Relaxed structures: Cmc21 SrBi2Ta2O9(100) on P-4m2 AlGaAs2(001) [zincblende (100)]

1 cell of SrBi2Ta2O9(100) on 2 of AlGaAs2(001), with [010] along [110]; the film is strained by +2.4% and +2.1% in the plane and −1.5% along its normal. The learned potential PET-MAD placed the film on the substrate, for up to three pairs of terminations. DFT then relaxed up to 6 Å on each side of the interface, with the rest of the substrate held and the rest of the film rigid, and the same atoms of each slab alone.

The interface (8 Al, 16 As, 8 Bi, 8 Ga, 36 O, 4 Sr and 8 Ta atoms), relaxed in r2SCAN+rVV10:
88
Lattice="3.9959 3.9959 0 -3.9959 3.9959 0 0 0 60.48" pbc="T T F"
Ga 0 0 6.786
As -0.003 2.283 6.834
As 0 5.709 6.838
Al -1.999 5.991 8.329
Al 1.997 5.99 8.331
As -2.003 3.994 9.767
As 2.004 3.992 9.767
Ga 0 0 11.18
Ga 0 3.996 11.18
As 0 1.998 12.601
As 0 5.994 12.601
Al -1.998 1.998 14.016
Al 1.998 1.998 14.016
As -1.998 3.996 15.431
As 1.998 3.996 15.431
Ga 0 0 16.852
Ga 0 3.996 16.852
As 0 1.998 18.273
As 0 5.994 18.273
Al -1.998 1.998 19.688
Al 1.998 1.998 19.688
As -1.998 3.996 21.103
As 1.998 3.996 21.103
Ga 0.015 0.015 22.533
Ga -0.015 3.985 22.507
As -0.019 5.976 23.912
As 0.005 2.023 23.962
Al 1.962 5.847 25.326
Al 2.025 2.135 25.379
As -2.022 3.966 26.563
As 2.296 4.04 26.941
Ga 0.069 3.789 27.753
O 0.417 2.309 29.025
Bi -2.939 4.279 29.123
O -0.765 4.606 29.291
Bi 0.238 3.399 30.886
O -1.451 2.217 31.423
O -2.248 5.719 31.459
O 0.182 5.888 33.237
Ta -1.774 1.822 33.266
O 2.128 3.888 33.266
Ta -1.779 5.798 33.255
O -1.772 3.887 33.632
O 0.157 1.86 33.671
Sr -3.76 3.817 35.308
Sr 0.255 3.832 35.309
O 1.978 5.761 35.307
O -1.71 6.094 35.307
O 0.16 1.809 37.007
O -1.75 3.903 36.997
Ta -1.756 1.839 37.365
O 2.072 3.892 37.369
Ta -1.761 5.829 37.362
O 0.172 5.975 37.353
O -1.652 2.211 39.2
O -2.123 5.705 39.202
Bi 0.401 3.443 40.197
Bi -3.328 3.716 40.175
O 0.29 1.669 41.445
O 2.289 3.674 41.368
O -1.575 3.802 41.442
O 0.427 5.794 41.365
Bi 2.394 5.447 42.618
Bi -1.324 5.713 42.637
O 0.345 4.213 43.609
O -0.123 7.706 43.606
O 0.075 1.895 45.437
Ta -3.758 3.83 45.446
Ta 0.242 3.835 45.445
O -1.825 3.979 45.455
O 2.159 3.808 45.8
O 0.248 5.902 45.811
Sr -1.743 1.834 47.502
O -0.02 3.763 47.5
O -3.708 4.096 47.5
Sr -1.762 5.815 47.502
O 2.159 3.842 49.118
O 0.221 5.901 49.111
Ta -3.776 3.824 49.535
Ta 0.247 3.85 49.534
O 0.132 1.897 49.583
O -1.828 3.929 49.573
O 0.557 4.313 51.339
O -0.243 7.503 51.339
Bi 2.011 5.335 52.605
Bi -1.265 6.053 52.604
O 2.043 3.632 53.723
O 0.435 6.018 53.725

The strained slab of Cmc21 SrBi2Ta2O9(100) alone (8 Bi, 36 O, 4 Sr and 8 Ta atoms), relaxed in r2SCAN+rVV10:
56
Lattice="3.9959 3.9959 0 -3.9959 3.9959 0 0 0 38.4" pbc="T T F"
O 0.056 1.667 6.883
O -1.601 4.007 6.881
Bi -0.008 3.365 7.995
Bi -3.297 4.069 7.995
O -1.452 2.329 9.268
O -2.256 5.51 9.267
O 2.115 3.899 11.017
O 0.164 5.944 11.026
Ta -1.766 1.858 11.069
Ta -1.791 5.829 11.068
O 0.152 1.847 11.487
O -1.78 3.912 11.493
Sr -3.77 3.824 13.106
Sr 0.245 3.84 13.106
O 1.968 5.768 13.104
O -1.72 6.101 13.104
O 0.151 1.816 14.804
O -1.76 3.91 14.794
Ta -1.766 1.847 15.162
O 2.062 3.899 15.166
Ta -1.77 5.836 15.159
O 0.162 5.982 15.151
O -1.662 2.218 16.997
O -2.133 5.712 16.999
Bi 0.391 3.451 17.994
Bi -3.338 3.724 17.972
O 0.28 1.676 19.242
O 2.279 3.681 19.166
O -1.585 3.809 19.239
O 0.417 5.801 19.162
Bi 2.384 5.454 20.415
Bi -1.334 5.72 20.434
O 0.335 4.22 21.406
O -0.133 7.713 21.403
O 0.065 1.902 23.234
Ta -3.768 3.837 23.244
Ta 0.232 3.842 23.242
O -1.835 3.986 23.252
O 2.149 3.815 23.598
O 0.238 5.91 23.608
Sr -1.753 1.841 25.299
O -0.03 3.77 25.297
O -3.718 4.104 25.297
Sr -1.772 5.822 25.299
O 2.149 3.849 26.915
O 0.211 5.909 26.908
Ta -3.786 3.832 27.332
Ta 0.238 3.857 27.331
O 0.122 1.904 27.38
O -1.838 3.936 27.37
O 0.548 4.32 29.137
O -0.253 7.511 29.136
Bi 2.001 5.342 30.402
Bi -1.275 6.061 30.401
O 2.033 3.639 31.52
O 0.425 6.025 31.522
